Relaxed structures from a DFT study of the Si vacancy at the Si core of the Frank partial of vacancy type in SiC (P63mc)

They can include metastable forms and reference structures, such as a clean host or a free molecule. Learned potentials proposed many of the starting structures, and made any amorphous part.

The defect in the perfect supercell (C384Si383, charge -1, net moment 3 μB), relaxed in r2SCAN:
767
Lattice="15.992 -20.1532 0 15.992 20.1532 0 0 0 12.3107" pbc="T T T"
C 15.991 -18.106 0
Si 17.765 -17.65 0
C 17.78 -15.733 0
Si 15.992 -15.134 0
C 10.66 -13.227 0
C 15.992 -13.232 0
C 21.324 -13.227 0
Si 14.217 -12.6 0
Si 19.545 -12.598 0
C 8.884 -10.702 0
C 14.215 -10.702 0
C 19.546 -10.701 0
Si 10.661 -10.078 0
Si 15.992 -10.08 0
Si 21.323 -10.079 0
C 10.661 -8.189 0
C 15.992 -8.189 0
C 21.323 -8.189 0
Si 7.107 -7.558 0
Si 12.438 -7.559 0
Si 17.769 -7.559 0
Si 23.1 -7.558 0
C 7.108 -5.664 0
C 12.438 -5.664 0
C 17.769 -5.664 0
C 23.1 -5.664 0
Si 5.33 -5.038 0
Si 10.661 -5.04 0
Si 15.992 -5.041 0
Si 21.324 -5.04 0
Si 26.657 -5.037 0
C 5.333 -3.152 0
C 10.662 -3.151 0
C 15.992 -3.152 0
C 21.323 -3.151 0
C 26.656 -3.149 0
Si 3.55 -2.52 0
Si 8.884 -2.52 0
Si 14.215 -2.521 0
Si 19.547 -2.521 0
Si 24.881 -2.519 0
C 30.043 -0.681 0
C 3.563 -0.626 0
C 8.888 -0.625 0
C 14.216 -0.626 0
C 19.545 -0.626 0
C 24.876 -0.624 0
Si 5.331 -0.002 0
Si 10.662 -0.002 0
Si 15.992 -0.002 0
Si 21.323 -0.002 0
Si 26.66 -0.004 0
C 5.334 1.888 0
C 10.663 1.887 0
C 15.992 1.886 0
C 21.322 1.887 0
C 26.654 1.888 0
Si 7.107 2.518 0
Si 12.438 2.518 0
Si 17.769 2.518 0
Si 23.101 2.517 0
Si 28.436 2.515 0
C 7.11 4.413 0
C 12.439 4.412 0
C 17.769 4.412 0
C 23.099 4.413 0
C 28.43 4.414 0
Si 5.33 5.036 0
Si 10.662 5.036 0
Si 15.992 5.036 0
Si 21.323 5.036 0
Si 26.656 5.035 0
C 10.662 6.925 0
C 15.992 6.924 0
C 21.322 6.925 0
Si 8.884 7.556 0
Si 14.215 7.556 0
Si 19.546 7.556 0
Si 24.877 7.556 0
C 14.215 9.449 0
C 19.546 9.45 0
C 8.885 9.451 0
Si 10.661 10.075 0
Si 15.992 10.075 0
Si 21.323 10.075 0
C 10.661 11.963 0
C 15.992 11.96 0
C 21.323 11.962 0
Si 12.439 12.596 0
Si 17.768 12.595 0
C 12.438 14.487 0
C 17.768 14.486 0
Si 15.992 15.118 0
C 15.992 17.005 0
Si 14.219 17.643 0
Si 15.105 -17.649 1.536
C 15.097 -15.732 1.548
Si 13.328 -15.117 1.541
Si 18.658 -15.118 1.537
C 13.325 -13.225 1.539
C 18.659 -13.225 1.54
Si 11.55 -12.597 1.538
Si 16.88 -12.6 1.537
C 11.549 -10.701 1.539
C 16.881 -10.702 1.539
C 22.212 -10.702 1.539
Si 7.996 -10.078 1.539
Si 13.327 -10.079 1.538
Si 18.657 -10.08 1.539
C 7.996 -8.19 1.539
C 13.327 -8.189 1.539
C 18.657 -8.189 1.539
C 23.988 -8.19 1.539
Si 9.772 -7.558 1.539
Si 15.104 -7.559 1.539
Si 20.434 -7.559 1.539
Si 25.766 -7.557 1.538
C 9.773 -5.664 1.539
C 15.104 -5.664 1.539
C 20.434 -5.664 1.539
C 25.765 -5.664 1.538
Si 7.995 -5.039 1.539
Si 13.327 -5.04 1.539
Si 18.658 -5.04 1.539
Si 23.99 -5.039 1.539
C 2.668 -3.16 1.536
C 7.998 -3.151 1.539
C 13.327 -3.151 1.539
C 18.657 -3.151 1.539
C 23.988 -3.151 1.538
C 29.319 -3.161 1.542
Si 6.218 -2.519 1.539
Si 11.55 -2.52 1.539
Si 16.881 -2.521 1.539
Si 22.213 -2.52 1.538
Si 27.549 -2.515 1.539
C 6.225 -0.625 1.539
C 11.551 -0.626 1.539
C 16.881 -0.626 1.539
C 22.21 -0.625 1.539
C 27.532 -0.622 1.549
Si 2.659 0.003 1.527
Si 7.997 -0.002 1.539
Si 13.327 -0.002 1.539
Si 18.658 -0.002 1.539
Si 23.989 -0.002 1.538
Si 29.331 0.004 1.539
C 2.671 1.891 1.539
C 7.999 1.887 1.539
C 13.328 1.887 1.539
C 18.657 1.887 1.539
C 23.987 1.887 1.539
C 29.314 1.891 1.543
Si 4.441 2.517 1.539
Si 9.773 2.518 1.539
Si 15.104 2.518 1.539
Si 20.435 2.518 1.539
Si 25.767 2.517 1.538
C 4.446 4.414 1.54
C 9.774 4.413 1.539
C 15.104 4.412 1.539
C 20.434 4.412 1.539
C 25.764 4.413 1.539
Si 7.996 5.036 1.539
Si 13.327 5.036 1.539
Si 18.658 5.036 1.539
Si 23.989 5.036 1.539
C 7.997 6.925 1.539
C 13.327 6.924 1.539
C 18.657 6.924 1.539
C 23.987 6.926 1.539
Si 6.219 7.556 1.539
Si 11.55 7.556 1.539
Si 16.881 7.556 1.539
Si 22.211 7.556 1.539
C 11.55 9.45 1.539
C 16.881 9.449 1.539
C 22.211 9.451 1.539
Si 7.996 10.075 1.539
Si 13.327 10.075 1.539
Si 18.657 10.075 1.539
C 13.326 11.961 1.539
C 18.657 11.962 1.539
Si 15.104 12.595 1.538
Si 20.434 12.595 1.539
C 15.103 14.485 1.538
C 20.436 14.486 1.539
Si 13.328 15.114 1.54
Si 18.657 15.114 1.537
Si 16.878 17.644 1.535
C 0.97 -0.68 1.677
C 15.989 -18.262 3.082
Si 17.765 -17.639 3.073
C 17.768 -15.739 3.077
Si 15.989 -15.117 3.077
C 10.66 -13.227 3.078
C 15.993 -13.225 3.079
C 21.324 -13.227 3.078
Si 14.216 -12.598 3.077
Si 19.545 -12.597 3.078
C 8.884 -10.701 3.078
C 14.215 -10.701 3.078
C 19.546 -10.701 3.078
Si 10.661 -10.078 3.078
Si 15.992 -10.079 3.077
Si 21.323 -10.079 3.078
C 10.661 -8.189 3.078
C 15.992 -8.189 3.078
C 21.323 -8.189 3.078
Si 7.107 -7.558 3.078
Si 12.438 -7.559 3.078
Si 17.769 -7.559 3.078
Si 23.1 -7.558 3.077
C 7.108 -5.664 3.078
C 12.438 -5.664 3.078
C 17.769 -5.664 3.078
C 23.099 -5.664 3.077
Si 5.329 -5.038 3.077
Si 10.661 -5.04 3.078
Si 15.992 -5.041 3.078
Si 21.324 -5.04 3.077
Si 26.655 -5.038 3.078
C 5.331 -3.151 3.077
C 10.662 -3.151 3.078
C 15.992 -3.152 3.078
C 21.322 -3.151 3.077
C 26.653 -3.151 3.078
Si 3.549 -2.515 3.072
Si 8.884 -2.52 3.078
Si 14.216 -2.521 3.078
Si 19.546 -2.521 3.077
Si 24.878 -2.519 3.078
C 3.568 -0.622 3.079
C 8.887 -0.625 3.078
C 14.216 -0.626 3.077
C 19.545 -0.626 3.077
C 24.871 -0.625 3.08
C 30.202 -0.626 3.083
Si 5.334 -0.001 3.079
Si 10.662 -0.002 3.078
Si 15.992 -0.002 3.077
Si 21.323 -0.002 3.077
Si 26.65 -0.001 3.08
Si 31.977 0.004 3.064
C 5.335 1.889 3.078
C 10.663 1.887 3.078
C 15.992 1.886 3.078
C 21.322 1.887 3.078
C 26.65 1.889 3.08
Si 7.107 2.518 3.078
Si 12.438 2.518 3.078
Si 17.769 2.518 3.077
Si 23.1 2.518 3.077
Si 28.43 2.518 3.077
C 7.11 4.414 3.078
C 12.439 4.412 3.078
C 17.769 4.412 3.078
C 23.099 4.413 3.078
C 28.427 4.415 3.079
Si 5.33 5.035 3.078
Si 10.662 5.036 3.078
Si 15.992 5.036 3.078
Si 21.323 5.036 3.078
Si 26.653 5.036 3.078
C 10.662 6.925 3.078
C 15.992 6.924 3.078
C 21.322 6.925 3.078
Si 8.884 7.556 3.078
Si 14.215 7.556 3.078
Si 19.546 7.557 3.078
Si 24.877 7.556 3.078
C 14.215 9.45 3.078
C 8.885 9.451 3.078
C 19.546 9.45 3.078
Si 10.661 10.075 3.078
Si 15.992 10.075 3.078
Si 21.322 10.075 3.078
C 10.661 11.962 3.078
C 15.992 11.961 3.078
C 21.323 11.963 3.078
Si 12.438 12.595 3.078
Si 17.768 12.596 3.078
C 12.437 14.486 3.079
C 17.768 14.487 3.077
Si 15.989 15.114 3.078
C 15.987 16.992 3.078
Si 14.216 17.633 3.075
Si 15.103 -17.635 4.615
C 15.102 -15.738 4.618
Si 13.326 -15.117 4.616
Si 18.655 -15.119 4.615
C 13.326 -13.226 4.617
C 18.658 -13.227 4.617
Si 11.55 -12.597 4.616
Si 16.881 -12.597 4.616
C 11.549 -10.701 4.616
C 16.881 -10.701 4.617
C 22.212 -10.702 4.617
Si 7.996 -10.078 4.617
Si 13.327 -10.079 4.616
Si 18.658 -10.079 4.617
C 7.996 -8.189 4.617
C 13.327 -8.189 4.616
C 18.658 -8.189 4.617
C 23.988 -8.19 4.616
Si 9.772 -7.558 4.617
Si 15.104 -7.559 4.616
Si 20.434 -7.559 4.616
Si 25.765 -7.558 4.616
C 9.773 -5.664 4.617
C 15.104 -5.664 4.616
C 20.434 -5.664 4.616
C 25.764 -5.664 4.616
Si 7.995 -5.039 4.616
Si 13.327 -5.04 4.616
Si 18.658 -5.04 4.616
Si 23.989 -5.039 4.616
C 7.997 -3.151 4.617
C 13.328 -3.151 4.616
C 18.657 -3.151 4.616
C 23.987 -3.151 4.616
C 29.317 -3.152 4.617
C 2.663 -3.149 4.614
Si 6.217 -2.519 4.616
Si 11.55 -2.52 4.616
Si 16.881 -2.521 4.616
Si 22.212 -2.52 4.616
Si 27.542 -2.519 4.616
C 0.882 -0.622 4.623
C 6.225 -0.625 4.619
C 11.552 -0.626 4.616
C 16.88 -0.626 4.616
C 22.208 -0.626 4.617
C 27.537 -0.625 4.618
Si 2.661 -0.004 4.611
Si 7.997 -0.002 4.617
Si 13.327 -0.002 4.616
Si 18.657 -0.002 4.616
Si 23.986 -0.002 4.617
Si 29.318 -0.002 4.616
C 2.664 1.888 4.615
C 7.998 1.887 4.617
C 13.328 1.887 4.616
C 18.657 1.887 4.616
C 23.985 1.888 4.617
C 29.316 1.889 4.617
Si 4.44 2.516 4.615
Si 9.773 2.518 4.617
Si 15.104 2.518 4.616
Si 20.434 2.518 4.616
Si 25.764 2.518 4.617
C 4.443 4.413 4.616
C 9.774 4.413 4.617
C 15.104 4.412 4.616
C 20.434 4.413 4.616
C 25.762 4.414 4.617
Si 7.996 5.036 4.617
Si 13.327 5.036 4.616
Si 18.658 5.037 4.616
Si 23.988 5.037 4.617
C 7.997 6.925 4.617
C 13.327 6.924 4.616
C 18.657 6.925 4.616
C 23.987 6.926 4.617
Si 6.219 7.556 4.617
Si 11.55 7.556 4.616
Si 16.881 7.556 4.616
Si 22.211 7.557 4.617
C 11.55 9.45 4.616
C 16.881 9.45 4.616
C 22.211 9.451 4.617
Si 7.996 10.075 4.616
Si 13.327 10.075 4.617
Si 18.657 10.076 4.617
C 13.326 11.961 4.617
C 18.657 11.963 4.617
Si 15.103 12.595 4.617
Si 20.433 12.597 4.616
C 15.102 14.486 4.617
C 20.433 14.49 4.616
Si 13.327 15.115 4.616
Si 18.655 15.118 4.615
Si 16.875 17.639 4.611
C 15.989 -18.263 6.155
Si 17.767 -17.638 6.155
C 17.768 -15.74 6.155
Si 15.991 -15.118 6.155
C 10.66 -13.227 6.155
C 15.992 -13.226 6.155
C 21.323 -13.228 6.155
Si 14.216 -12.597 6.155
Si 19.545 -12.598 6.155
C 8.884 -10.701 6.155
C 14.215 -10.701 6.155
C 19.546 -10.702 6.155
Si 10.661 -10.078 6.155
Si 15.992 -10.079 6.155
Si 21.323 -10.079 6.155
C 10.661 -8.189 6.155
C 15.992 -8.189 6.155
C 21.323 -8.189 6.155
Si 7.106 -7.557 6.155
Si 12.438 -7.559 6.155
Si 17.769 -7.559 6.155
Si 23.1 -7.558 6.155
C 7.107 -5.663 6.155
C 12.438 -5.663 6.155
C 17.769 -5.663 6.155
C 23.099 -5.664 6.155
Si 5.328 -5.037 6.155
Si 10.661 -5.04 6.155
Si 15.992 -5.04 6.155
Si 21.323 -5.04 6.155
Si 26.654 -5.039 6.155
C 5.33 -3.15 6.155
C 10.662 -3.151 6.155
C 15.992 -3.151 6.155
C 21.322 -3.151 6.155
C 26.651 -3.152 6.155
Si 3.549 -2.517 6.155
Si 8.884 -2.52 6.155
Si 14.216 -2.521 6.155
Si 19.546 -2.521 6.155
Si 24.877 -2.52 6.155
C 3.553 -0.624 6.155
C 8.889 -0.625 6.155
C 14.216 -0.626 6.155
C 19.544 -0.626 6.155
C 24.873 -0.625 6.155
C 30.202 -0.624 6.155
Si -0.003 0 6.155
Si 5.329 -0.002 6.155
Si 10.663 -0.002 6.155
Si 15.992 -0.002 6.155
Si 21.321 -0.002 6.155
Si 26.652 -0.002 6.155
C 5.331 1.887 6.155
C 10.663 1.887 6.155
C 15.992 1.886 6.155
C 21.321 1.887 6.155
C 26.65 1.888 6.155
Si 7.106 2.517 6.155
Si 12.439 2.518 6.155
Si 17.769 2.518 6.155
Si 23.099 2.518 6.155
Si 28.43 2.518 6.155
C 7.108 4.413 6.155
C 12.439 4.412 6.155
C 17.769 4.412 6.155
C 23.098 4.413 6.155
C 28.428 4.415 6.155
Si 5.329 5.035 6.155
Si 10.662 5.036 6.155
Si 15.992 5.036 6.155
Si 21.323 5.037 6.155
Si 26.653 5.037 6.155
C 10.662 6.925 6.155
C 15.992 6.924 6.155
C 21.322 6.925 6.155
Si 8.884 7.556 6.155
Si 14.215 7.556 6.155
Si 19.546 7.557 6.155
Si 24.877 7.557 6.155
C 14.215 9.449 6.155
C 8.885 9.451 6.155
C 19.546 9.45 6.155
Si 10.662 10.075 6.155
Si 15.992 10.075 6.155
Si 21.322 10.076 6.155
C 10.661 11.963 6.155
C 15.992 11.961 6.155
C 21.322 11.964 6.155
Si 12.438 12.595 6.155
Si 17.768 12.597 6.155
C 12.437 14.488 6.155
C 17.768 14.49 6.155
Si 15.99 15.117 6.155
C 15.991 17.002 6.155
Si 14.214 17.634 6.155
Si 15.103 -17.635 7.695
C 15.102 -15.738 7.692
Si 13.326 -15.117 7.694
Si 18.655 -15.119 7.695
C 13.326 -13.226 7.694
C 18.658 -13.227 7.694
Si 11.55 -12.597 7.694
Si 16.881 -12.597 7.694
C 11.549 -10.701 7.694
C 16.881 -10.701 7.694
C 22.212 -10.702 7.694
Si 7.996 -10.078 7.694
Si 13.327 -10.079 7.694
Si 18.658 -10.079 7.694
C 7.996 -8.189 7.694
C 13.327 -8.189 7.694
C 18.658 -8.189 7.694
C 23.988 -8.19 7.694
Si 9.772 -7.558 7.694
Si 15.104 -7.559 7.694
Si 20.434 -7.559 7.694
Si 25.765 -7.558 7.694
C 9.773 -5.664 7.694
C 15.104 -5.664 7.694
C 20.434 -5.664 7.694
C 25.764 -5.664 7.694
Si 7.995 -5.039 7.694
Si 13.327 -5.04 7.694
Si 18.658 -5.04 7.694
Si 23.989 -5.039 7.694
C 7.997 -3.151 7.694
C 13.328 -3.151 7.694
C 18.657 -3.151 7.694
C 23.987 -3.151 7.694
C 29.317 -3.152 7.693
C 2.663 -3.149 7.696
Si 6.217 -2.519 7.695
Si 11.55 -2.52 7.694
Si 16.881 -2.521 7.694
Si 22.212 -2.52 7.694
Si 27.542 -2.519 7.694
C 0.882 -0.622 7.687
C 6.225 -0.625 7.692
C 11.552 -0.626 7.694
C 16.88 -0.626 7.694
C 22.208 -0.626 7.693
C 27.537 -0.625 7.692
Si 2.661 -0.004 7.699
Si 7.997 -0.002 7.693
Si 13.327 -0.002 7.694
Si 18.657 -0.002 7.694
Si 23.986 -0.002 7.693
Si 29.318 -0.002 7.695
C 2.664 1.888 7.695
C 7.998 1.887 7.694
C 13.328 1.887 7.694
C 18.657 1.887 7.694
C 23.985 1.888 7.693
C 29.316 1.889 7.693
Si 4.44 2.516 7.695
Si 9.773 2.518 7.694
Si 15.104 2.518 7.694
Si 20.434 2.518 7.694
Si 25.764 2.518 7.694
C 4.443 4.413 7.694
C 9.774 4.413 7.694
C 15.104 4.412 7.694
C 20.434 4.413 7.694
C 25.762 4.414 7.693
Si 7.996 5.036 7.694
Si 13.327 5.036 7.694
Si 18.658 5.037 7.694
Si 23.988 5.037 7.694
C 7.997 6.925 7.694
C 13.327 6.924 7.694
C 18.657 6.925 7.694
C 23.987 6.926 7.694
Si 6.219 7.556 7.694
Si 11.55 7.556 7.694
Si 16.881 7.556 7.694
Si 22.211 7.557 7.694
C 11.55 9.45 7.694
C 16.881 9.45 7.694
C 22.211 9.451 7.694
Si 7.996 10.075 7.694
Si 13.327 10.075 7.694
Si 18.657 10.076 7.694
C 13.326 11.961 7.694
C 18.657 11.963 7.694
Si 15.103 12.595 7.694
Si 20.433 12.597 7.694
C 15.102 14.486 7.693
C 20.433 14.49 7.694
Si 13.327 15.115 7.694
Si 18.655 15.118 7.695
Si 16.875 17.639 7.699
C 15.988 -18.262 9.229
Si 17.765 -17.639 9.238
C 17.768 -15.739 9.234
Si 15.989 -15.117 9.233
C 10.66 -13.227 9.233
C 15.993 -13.225 9.232
C 21.324 -13.227 9.232
Si 14.216 -12.598 9.233
Si 19.545 -12.597 9.233
C 8.884 -10.701 9.233
C 14.215 -10.701 9.233
C 19.546 -10.701 9.232
Si 10.661 -10.078 9.233
Si 15.992 -10.079 9.233
Si 21.323 -10.079 9.233
C 10.661 -8.189 9.233
C 15.992 -8.189 9.233
C 21.323 -8.189 9.233
Si 7.107 -7.558 9.233
Si 12.438 -7.559 9.233
Si 17.769 -7.559 9.233
Si 23.1 -7.558 9.233
C 7.108 -5.664 9.233
C 12.438 -5.664 9.233
C 17.769 -5.664 9.233
C 23.099 -5.664 9.233
Si 5.329 -5.038 9.234
Si 10.661 -5.04 9.233
Si 15.992 -5.041 9.233
Si 21.324 -5.04 9.233
Si 26.655 -5.038 9.233
C 5.331 -3.151 9.233
C 10.662 -3.151 9.233
C 15.992 -3.152 9.233
C 21.322 -3.151 9.233
C 26.653 -3.151 9.233
Si 3.549 -2.515 9.238
Si 8.884 -2.52 9.233
Si 14.216 -2.521 9.233
Si 19.546 -2.521 9.233
Si 24.878 -2.519 9.233
C 3.568 -0.622 9.232
C 8.887 -0.625 9.232
C 14.216 -0.626 9.233
C 19.545 -0.626 9.233
C 24.871 -0.625 9.23
C 30.202 -0.626 9.227
Si 5.334 -0.001 9.232
Si 10.662 -0.002 9.233
Si 15.992 -0.002 9.233
Si 21.323 -0.002 9.233
Si 26.65 -0.001 9.23
Si 31.976 0.004 9.247
C 5.335 1.889 9.232
C 10.663 1.887 9.233
C 15.992 1.886 9.233
C 21.322 1.887 9.233
C 26.65 1.889 9.231
Si 7.107 2.518 9.232
Si 12.438 2.518 9.233
Si 17.769 2.518 9.233
Si 23.1 2.518 9.233
Si 28.43 2.518 9.233
C 7.11 4.414 9.232
C 12.439 4.412 9.233
C 17.769 4.412 9.233
C 23.099 4.413 9.233
C 28.427 4.415 9.231
Si 5.33 5.035 9.233
Si 10.662 5.036 9.233
Si 15.992 5.036 9.233
Si 21.323 5.036 9.233
Si 26.653 5.036 9.232
C 10.662 6.925 9.233
C 15.992 6.924 9.233
C 21.322 6.925 9.233
Si 8.884 7.556 9.233
Si 14.215 7.556 9.233
Si 19.546 7.557 9.233
Si 24.877 7.556 9.233
C 14.215 9.45 9.233
C 8.885 9.451 9.233
C 19.546 9.45 9.233
Si 10.661 10.075 9.233
Si 15.992 10.075 9.233
Si 21.322 10.075 9.233
C 10.661 11.962 9.233
C 15.992 11.961 9.233
C 21.323 11.963 9.232
Si 12.438 12.595 9.232
Si 17.768 12.596 9.233
C 12.437 14.486 9.232
C 17.768 14.488 9.233
Si 15.99 15.114 9.233
C 15.987 16.993 9.232
Si 14.216 17.633 9.236
C 0.969 -0.68 10.634
Si 15.105 -17.649 10.775
C 15.097 -15.732 10.762
Si 13.328 -15.117 10.77
Si 18.658 -15.118 10.774
C 13.325 -13.225 10.771
C 18.659 -13.225 10.77
Si 11.55 -12.597 10.772
Si 16.88 -12.6 10.773
C 11.549 -10.701 10.772
C 16.881 -10.702 10.772
C 22.212 -10.702 10.772
Si 7.996 -10.078 10.772
Si 13.327 -10.079 10.772
Si 18.657 -10.08 10.772
C 7.996 -8.19 10.772
C 13.327 -8.189 10.772
C 18.657 -8.189 10.772
C 23.988 -8.19 10.772
Si 9.772 -7.558 10.772
Si 15.104 -7.559 10.772
Si 20.434 -7.559 10.772
Si 25.766 -7.557 10.772
C 9.773 -5.664 10.772
C 15.104 -5.664 10.772
C 20.434 -5.664 10.772
C 25.765 -5.664 10.772
Si 7.995 -5.039 10.772
Si 13.327 -5.04 10.772
Si 18.658 -5.04 10.772
Si 23.99 -5.039 10.772
C 2.668 -3.16 10.775
C 7.998 -3.151 10.771
C 13.327 -3.151 10.772
C 18.657 -3.151 10.772
C 23.988 -3.151 10.772
C 29.319 -3.161 10.768
Si 6.218 -2.519 10.772
Si 11.55 -2.52 10.772
Si 16.881 -2.521 10.772
Si 22.213 -2.52 10.772
Si 27.549 -2.515 10.771
C 6.225 -0.625 10.771
C 11.551 -0.626 10.772
C 16.881 -0.626 10.772
C 22.21 -0.625 10.772
C 27.532 -0.622 10.761
Si 2.659 0.003 10.783
Si 7.997 -0.002 10.772
Si 13.327 -0.002 10.772
Si 18.658 -0.002 10.772
Si 23.989 -0.002 10.772
Si 29.331 0.004 10.771
C 2.672 1.891 10.771
C 7.999 1.887 10.771
C 13.328 1.887 10.772
C 18.657 1.887 10.772
C 23.987 1.887 10.772
C 29.314 1.891 10.767
Si 4.441 2.517 10.772
Si 9.773 2.518 10.772
Si 15.104 2.518 10.772
Si 20.435 2.518 10.772
Si 25.767 2.517 10.772
C 4.446 4.414 10.771
C 9.774 4.413 10.772
C 15.104 4.412 10.772
C 20.434 4.412 10.772
C 25.764 4.413 10.772
Si 7.996 5.036 10.772
Si 13.327 5.036 10.772
Si 18.658 5.036 10.772
Si 23.989 5.036 10.772
C 7.997 6.925 10.772
C 13.327 6.924 10.772
C 18.657 6.924 10.772
C 23.987 6.926 10.772
Si 6.219 7.556 10.772
Si 11.55 7.556 10.772
Si 16.881 7.556 10.772
Si 22.211 7.556 10.772
C 11.55 9.45 10.772
C 16.881 9.449 10.772
C 22.211 9.451 10.771
Si 7.996 10.075 10.772
Si 13.327 10.075 10.772
Si 18.657 10.075 10.772
C 13.326 11.961 10.772
C 18.657 11.962 10.772
Si 15.104 12.595 10.772
Si 20.434 12.595 10.772
C 15.103 14.485 10.772
C 20.436 14.486 10.772
Si 13.328 15.114 10.77
Si 18.657 15.114 10.773
Si 16.878 17.644 10.776
